Relaxed structures: amorphous Si65Sr35 oxide

A learned potential made each cell by melting and quenching, and DFT then relaxed it at 0 K.

A cell of the glass, with its volume free (O61Si24Sr13), relaxed in r2SCAN+rVV10:
98
Lattice="11.2268 0 0 0 11.2268 0 0 0 11.2268" pbc="T T T"
O 6.757 0.876 0.421
O 6.842 3.523 0.449
O 3.019 6.114 0.393
O 9.919 8.028 0.419
O 10.208 5.475 0.658
Sr 10.502 1.642 0.762
O 6.159 9.667 0.756
O 10.956 10.403 0.808
Si 7.434 10.697 0.922
Si 2.318 2.948 1.163
Sr 5.686 6.011 1.161
O 2.024 1.39 1.294
O 0.893 3.791 1.333
O 2.087 8.549 1.373
Sr 3.753 10.401 1.549
Si 2.558 7.022 1.688
Si 0.081 5.106 1.832
Si 7.284 3.431 2.042
O 8.522 2.46 2.125
O 1.071 6.366 2.148
O 3.436 3.435 2.289
O 8.147 10.611 2.314
O 7.307 4.928 2.618
Sr 11.147 8.79 2.57
O 3.803 6.935 2.689
O 5.968 2.743 2.835
O 10.81 2.064 3.202
O 10.47 4.79 3.17
Si 4.457 2.719 3.316
O 4.018 1.126 3.45
Sr 8.872 0.888 3.954
Si 10.862 3.433 4.099
O 4.302 9.859 4.074
Sr 1.476 1.13 4.188
O 11.005 10.577 4.275
O 1.186 3.508 4.518
Si 4.524 0.077 4.657
Sr 8.147 5.309 4.843
O 4.268 3.31 4.852
Sr 4.499 7.444 4.994
O 7.115 7.615 5.01
O 6.016 0.584 5.062
O 9.743 3.448 5.255
O 9.095 9.301 5.486
Si 10.639 9.792 5.621
O 0.477 8.548 5.665
O 3.4 0.477 5.83
O 6.73 2.994 5.779
O 5.643 5.419 5.798
O 1.789 6.224 5.752
Si 5.372 3.89 5.931
Si 7.761 8.561 6.085
Si 6.827 1.405 6.229
O 8.341 1.039 6.433
Si 0.693 7.117 6.439
Sr 2.034 3.9 6.625
O 0.888 1.681 6.672
O 10.35 6.602 6.655
O 6.773 9.741 6.718
O 10.685 10.67 6.969
Si 3.209 0.192 7.438
O 4.819 3.595 7.483
O 8.296 5.19 7.504
O 8.238 7.829 7.507
O 5.068 7.865 7.472
O 5.989 1.244 7.604
Si 0.408 0.574 7.723
Sr 9.645 3.085 7.713
O 4.273 10.28 7.715
Si 9.166 6.496 7.795
Si 5.575 9.328 7.79
O 1.177 7.337 8.017
O 1.792 10.872 8.018
O 3.481 1.567 8.266
O 0.279 4.746 8.318
Si 4.961 2.216 8.396
Sr 6.079 5.991 8.498
Sr 8.61 10.926 8.55
Si 1.117 5.943 8.923
O 10.793 1.124 8.956
O 2.656 5.441 9.107
O 6.276 9.684 9.233
O 9.443 6.535 9.424
O 10.552 9.439 9.525
O 8.159 2.093 9.714
O 5.461 2.294 9.89
Sr 1.768 9.032 9.869
O 4.947 4.965 10.291
O 0.636 6.653 10.339
Si 3.399 4.978 10.499
O 6.152 7.441 10.557
Si 5.62 8.935 10.579
O 4.045 9.257 10.619
Si 6.905 2.208 10.693
Si 10.285 6.68 10.792
O 2.819 3.518 10.949
Si 10.025 9.598 11.006
O 8.526 10.285 10.962

A cell of the glass, with its volume free (O63Si25Sr13), relaxed in r2SCAN+rVV10:
101
Lattice="11.5915 0 0 0 11.5915 0 0 0 11.5915" pbc="T T T"
Si 3.527 9.884 0.118
O 11.085 11.212 0.291
O 6.853 5.535 0.363
O 4.826 4 0.471
Si 10.603 5.376 0.527
Sr 4.526 6.825 0.508
O 2.239 3.8 0.557
O 2.776 8.595 0.625
O 9.527 4.186 0.659
Si 6.457 4.049 0.882
O 8.479 11.222 0.889
Sr 1.371 1.197 0.955
O 4.15 10.79 1.334
Sr 8.008 7.378 1.427
Si 3.595 3.568 1.461
O 5.951 8.756 1.519
O 3.505 2.068 1.925
O 10.968 5.848 2.038
O 11.47 8.467 2.081
Si 5.313 10.037 2.173
O 6.578 3.516 2.385
Si 8.065 10.854 2.408
O 6.439 11.178 2.559
O 3.623 4.62 2.741
O 5.588 6.432 2.767
Si 11.535 7.124 2.928
O 8.408 9.36 2.857
O 0.77 0.603 3.165
O 8.862 0.274 3.42
O 1.412 6.708 3.486
Sr 5.167 1.595 3.581
Si 4.611 5.564 3.634
O 8.212 6.442 3.743
O 4.68 9.611 3.652
Sr 10.926 10.266 3.747
Sr 8.061 3.895 4.233
O 3.086 11.504 4.218
O 10.633 7.371 4.296
Sr 6.494 8.101 4.326
Si 1.603 0.651 4.526
O 3.778 6.62 4.594
O 2.332 8.865 4.682
Si 3.486 10.014 4.7
O 7.132 1.665 4.844
O 5.447 4.673 4.78
Si 2.248 7.179 4.805
O 2.096 2.191 4.927
Si 9.244 6.765 4.942
Si 8.343 0.644 4.992
O 7.929 10.672 5.544
O 0.939 11.442 5.728
O 9.563 1.289 5.76
O 9.444 5.442 5.814
O 8.502 8.036 5.801
O 4.588 2.515 5.98
O 4.179 10.103 6.15
Si 2.943 2.725 6.168
Si 4.827 4.169 6.212
O 1.654 6.798 6.219
O 10.397 9.816 6.163
O 3.147 4.368 6.265
Si 8.842 9.564 6.346
Sr 0.661 8.692 7.31
Sr 10.871 0.438 7.453
O 5.466 4.823 7.487
O 2.493 2.158 7.58
Si 3.963 9.832 7.751
Sr 10.431 4.781 7.91
O 8.47 9.736 7.917
O 3 8.6 8.031
O 11.582 2.668 8.185
O 5.494 9.509 8.229
Sr 3.268 6.247 8.262
O 3.354 11.166 8.504
Si 1.452 2.552 8.759
O 8.828 6.558 8.901
O 0.76 10.522 8.972
O 11.452 7.016 9.066
Sr 6.945 5.236 9.419
O 1.953 3.934 9.466
Si 8.605 9.773 9.513
Si 2.045 11.32 9.46
O 9.017 3.782 9.63
O 5.459 7.235 9.726
Si 10.005 7.193 9.735
Si 5.736 8.81 9.683
O 1.679 1.31 9.807
O 9.812 8.811 10.038
O 9.097 11.252 9.968
O 7.246 9.216 10.185
O 2.671 6.058 10.687
O 4.709 9.593 10.665
Si 1.813 4.757 10.887
O 2.412 10.875 11.014
Si 8.877 3.17 11.085
O 0.22 4.897 11.176
O 9.666 1.777 11.373
O 7.28 3.036 11.448
O 9.988 6.699 11.36
Sr 0.476 9 11.381
Si 9.643 0.156 11.464

A cell of the glass, with its volume free (O61Si24Sr13), relaxed in r2SCAN+rVV10:
98
Lattice="11.2061 0 0 0 11.2061 0 0 0 11.2061" pbc="T T T"
O 8.254 0.696 0.031
O 0.765 5.893 0.068
Si 4.959 7.02 0.106
O 10.797 9.969 0.348
O 8.03 4.246 0.364
O 3.906 8.138 0.484
Si 0.856 11.023 0.528
O 5.61 3.409 0.723
O 2.217 10.33 0.904
Sr 8.097 6.596 1.022
Si 4.184 2.747 1.1
Sr 9.31 2.436 1.161
O 5.713 6.102 1.154
O 0.31 1.05 1.473
Si 0.416 5.905 1.643
Sr 4.612 10.029 1.649
O 4.612 1.499 2.091
O 3.597 3.916 2.131
O 10.141 6.202 2.136
O 0.908 4.407 2.159
O 1.47 7.004 2.371
Si 2.195 3.865 2.945
Si 0.606 1.346 3.071
O 5.442 8.467 3.128
O 1.882 2.296 3.164
Sr 6.137 4.419 3.23
O 7.971 2.677 3.251
O 10.402 1.878 3.621
O 7.407 6.593 3.569
O 6.141 0.06 3.679
Si 4.926 1.17 3.661
Si 1.415 7.897 3.739
O 2.607 9.046 3.734
O 1 11.128 3.717
O 3.67 0.188 4.011
O 0.008 8.57 4.012
Si 6.498 7.833 4.07
Si 8.873 1.921 4.319
Si 2.39 10.526 4.317
O 2.479 4.601 4.355
O 8.578 0.258 4.474
O 7.602 9.059 4.512
O 5.119 2.424 4.581
Sr 9.581 6.918 4.68
Si 7.196 10.623 4.729
O 11.144 5.191 5.041
O 1.927 7.008 5.058
Si 1.464 5.452 5.402
O 5.806 7.343 5.528
Sr 10.569 10.341 5.591
O 1.267 1.891 5.812
O 8.93 2.417 5.83
O 2.153 10.503 5.935
O 6.058 4.646 5.961
Sr 3.61 3.322 6.281
O 6.693 10.801 6.268
Si 6.319 6.123 6.505
Si 1.868 0.77 6.762
O 10.507 8.4 6.755
Sr 10.781 3.563 6.867
O 1.858 4.944 6.864
O 7.919 6.389 6.857
Sr 3.466 8.144 6.885
Sr 7.112 2.746 7.383
O 3.118 1.272 7.597
O 0.616 0.179 7.676
O 5.307 6.376 7.809
Si 6.301 10.275 7.796
O 4.752 9.962 7.972
O 10.429 6.226 8.082
Si 11.154 7.744 8.051
O 8.728 4.283 8.199
Si 8.826 5.858 8.173
O 7.184 8.929 8.164
O 1.546 7.706 8.281
O 4.039 4.05 8.527
O 6.931 0.278 8.713
O 11.181 2.428 9.039
Si 4.884 5.295 8.999
Si 0.026 0.844 9.053
O 9.919 11.097 9.293
O 8.261 6.789 9.404
O 10.669 8.541 9.441
Si 7.445 8.189 9.571
Sr 3.626 0.366 9.724
O 6.293 4.848 9.659
Sr 1.858 4.152 9.785
O 6.801 2.395 9.904
O 4.082 6.147 10.141
O 1.097 0.402 10.219
Si 9.883 9.742 10.203
Si 6.945 0.772 10.347
O 6.177 7.848 10.483
O 8.41 9.126 10.529
Si 6.726 3.768 10.796
Sr 1.738 8.024 10.839
O 5.611 0.141 10.967
O 3.186 2.432 11.121
